Relaxed structures: In0.4375Al0.5625P/In0.1875Al0.1875Ga0.625As on AlP0.5625Sb0.4375(001)

Each layer is strained to the substrate's lattice, and an alloy is one quasirandom cell.

Bulk In0.4375Al0.5625P, strained in its (001) plane (9 Al, 7 In and 16 P atoms), relaxed in r2SCAN+rVV10:
32
Lattice="8.16 0 0 0 8.16 0 0 0 10.9985" pbc="T T T"
Al 4.112 4.108 0.742
In 8.122 4.116 0.741
In 8.125 8.123 0.743
Al 4.114 8.126 0.753
P 2.147 4.191 2.064
P 2.138 8.05 2.091
P 6.004 4.08 2.178
P 6.02 8.159 2.204
In 2.092 2.056 3.464
Al 6.072 2.056 3.473
Al 2.088 6.104 3.455
Al 6.072 6.104 3.465
P 0 6.02 4.673
P 8.053 2.139 4.785
P 4.081 6.119 4.811
P 4.195 2.04 4.924
Al 4.108 4.111 6.139
Al 8.125 4.114 6.121
Al 4.111 8.128 6.14
In 8.122 8.126 6.129
P 2.147 0.002 7.442
P 2.045 4.081 7.354
P 6.106 4.193 7.468
P 6.004 8.052 7.558
In 2.1 2.062 8.909
In 6.066 2.061 8.91
In 2.098 6.1 8.907
Al 6.073 6.104 8.91
P 8.056 6.12 10.196
P 0.003 2.04 10.311
P 4.198 6.108 10.4
P 4.083 2.046 10.515

Bulk In0.1875Al0.1875Ga0.625As, strained in its (001) plane (3 Al, 16 As, 10 Ga and 3 In atoms), relaxed in r2SCAN+rVV10:
32
Lattice="8.16 0 0 0 8.16 0 0 0 11.4004" pbc="T T T"
Ga 4.096 4.093 0.687
Ga 8.135 4.096 0.676
Ga 4.105 8.145 0.696
In 8.141 8.149 0.69
As 2.045 4.174 2.027
As 6.103 4.081 2.115
As 2.137 8.064 2.138
As 6.031 0.003 2.224
In 2.072 2.074 3.559
Ga 6.081 2.075 3.57
Al 2.073 6.084 3.555
Ga 6.086 6.088 3.567
As 0.003 6.026 4.901
As 8.065 2.132 4.987
As 4.079 6.104 5.012
As 4.169 2.047 5.096
Ga 4.096 4.094 6.439
Ga 8.14 4.098 6.429
Ga 4.104 8.14 6.45
In 8.15 8.139 6.436
As 2.051 4.08 7.816
As 6.106 4.096 7.841
As 2.137 0 7.925
As 6.037 8.151 7.947
Al 2.07 2.072 9.258
Ga 6.086 2.076 9.27
Al 2.073 6.089 9.254
Ga 6.088 6.09 9.268
As -0.001 2.132 10.602
As 8.152 6.031 10.579
As 4.078 2.052 10.708
As 4.091 6.107 10.686

A superlattice of the two layers (18 Al, 24 As, 15 Ga, 15 In and 24 P atoms), relaxed in r2SCAN:
96
Lattice="8.16 0 0 0 8.16 0 0 0 33.6061" pbc="T T T"
Al 4.114 4.113 0.729
In 8.117 4.122 0.718
Al 4.116 8.121 0.742
In 8.121 8.117 0.721
P 2.145 4.177 2.047
P 2.135 8.061 2.075
P 6.005 4.096 2.165
P 6.021 8.143 2.192
Al 2.089 6.102 3.432
In 2.092 2.054 3.464
Al 6.072 2.056 3.451
Al 6.073 6.104 3.466
P 0.005 6.02 4.661
P 8.047 2.138 4.772
P 4.075 6.119 4.8
P 4.201 2.039 4.911
Al 4.108 4.111 6.126
Al 8.126 4.113 6.107
Al 4.111 8.128 6.13
In 8.123 8.125 6.119
P 2.046 4.08 7.342
P 2.147 0.003 7.432
P 6.107 4.194 7.456
P 6.004 8.051 7.547
In 2.101 2.064 8.899
In 6.067 2.063 8.899
In 2.1 6.099 8.897
Al 6.075 6.103 8.898
P 8.056 6.117 10.186
P 0.005 2.042 10.303
P 4.201 6.107 10.389
P 4.084 2.046 10.505
Al 4.112 4.108 11.731
In 8.122 4.116 11.737
Al 4.115 8.126 11.74
In 8.126 8.123 11.73
P 2.152 4.199 13.056
P 2.14 8.041 13.076
P 6.02 0.004 13.19
P 5.999 4.075 13.172
In 2.094 2.052 14.436
Al 6.076 6.107 14.441
Al 6.07 2.054 14.471
Al 2.094 6.107 14.456
P 8.148 6.03 15.649
P 8.067 2.135 15.761
P 4.105 6.128 15.799
P 4.177 2.029 15.91
Ga 4.112 4.109 17.122
Ga 8.121 4.116 17.09
In 8.126 8.128 17.117
Ga 4.123 8.127 17.165
As 2.041 4.176 18.437
As 6.108 4.102 18.562
As 2.128 8.061 18.563
As 6.043 8.146 18.687
In 2.067 2.078 19.978
Ga 6.085 2.08 20.001
Al 2.069 6.079 19.979
Ga 6.09 6.086 20.028
As 0.013 6.023 21.344
As 8.068 2.132 21.419
As 4.069 6.103 21.45
As 4.164 2.047 21.521
Ga 4.091 4.091 22.873
Ga 8.143 4.095 22.863
Ga 4.099 8.142 22.885
In 8.154 8.139 22.87
As 2.048 4.079 24.253
As 6.107 4.095 24.271
As 2.135 0 24.366
As 6.037 8.15 24.379
Al 2.065 2.075 25.694
Ga 6.086 2.077 25.703
Al 2.067 6.085 25.692
Ga 6.088 6.087 25.703
As 8.159 2.134 27.043
As 8.15 6.029 27.026
As 4.074 2.061 27.133
As 4.088 6.098 27.117
Ga 4.092 4.09 28.533
Ga 8.137 4.092 28.53
Ga 4.101 8.149 28.504
In 8.142 8.153 28.535
As 2.048 4.17 29.893
As 6.007 0.013 30.033
As 6.098 4.074 29.966
As 2.157 8.069 29.961
In 2.1 2.057 31.419
Ga 6.052 2.056 31.419
Al 2.1 6.105 31.395
Ga 6.062 6.11 31.378
As 8.151 6.124 32.66
As 8.059 2.037 32.791
As 4.096 6.107 32.878
As 4.174 2.045 33.008
